Relaxed structures: TiCr2AlC2

Hydrostatic pressure was applied to TiCr2AlC2. The atoms and the lattice relaxed at each pressure.

TiCr2AlC2 (P63/mmc), at 5 GPa, spin-polarized, relaxed in PBEsol (our DFT code):
{"group": "P6_3/mmc", "cell": {"a": 2.85, "c": 17.571}, "sites": [["Al", "2b", 0, 0, 0.25], ["C", "4f", "1/3", "2/3", 0.575], ["Cr", "4f", "1/3", "2/3", 0.1333], ["Ti", "2a", 0, 0, 0]]}

TiCr2AlC2 (P63/mmc), at 5 GPa, spin-polarized, relaxed in r2SCAN (VASP) (doubtful):
{"group": "P6_3/mmc", "cell": {"a": 2.94, "c": 17.616}, "sites": [["Al", "2b", 0, 0, 0.25], ["C", "4f", "1/3", "2/3", 0.5749], ["Cr", "4f", "1/3", "2/3", 0.1312], ["Ti", "2a", 0, 0, 0]]}

TiCr2AlC2 (P63/mmc), at 10 GPa, spin-polarized, relaxed in PBEsol (our DFT code):
{"group": "P6_3/mmc", "cell": {"a": 2.83, "c": 17.441}, "sites": [["Al", "2b", 0, 0, 0.25], ["C", "4f", "1/3", "2/3", 0.5752], ["Cr", "4f", "1/3", "2/3", 0.1341], ["Ti", "2a", 0, 0, 0]]}

TiCr2AlC2 (P63/mmc), at 10 GPa, spin-polarized, relaxed in r2SCAN (VASP) (doubtful):
{"group": "P6_3/mmc", "cell": {"a": 2.892, "c": 17.507}, "sites": [["Al", "2b", 0, 0, 0.25], ["C", "4f", "1/3", "2/3", 0.5751], ["Cr", "4f", "1/3", "2/3", 0.1328], ["Ti", "2a", 0, 0, 0]]}

TiCr2AlC2 (P63/mmc), at 20 GPa, spin-polarized, relaxed in PBEsol (our DFT code):
{"group": "P6_3/mmc", "cell": {"a": 2.796, "c": 17.226}, "sites": [["Al", "2b", 0, 0, 0.25], ["C", "4f", "1/3", "2/3", 0.5755], ["Cr", "4f", "1/3", "2/3", 0.1353], ["Ti", "2a", 0, 0, 0]]}

TiCr2AlC2 (P63/mmc), at 20 GPa, spin-polarized, relaxed in r2SCAN (VASP) (doubtful):
{"group": "P6_3/mmc", "cell": {"a": 2.841, "c": 17.327}, "sites": [["Al", "2b", 0, 0, 0.25], ["C", "4f", "1/3", "2/3", 0.5756], ["Cr", "4f", "1/3", "2/3", 0.1345], ["Ti", "2a", 0, 0, 0]]}
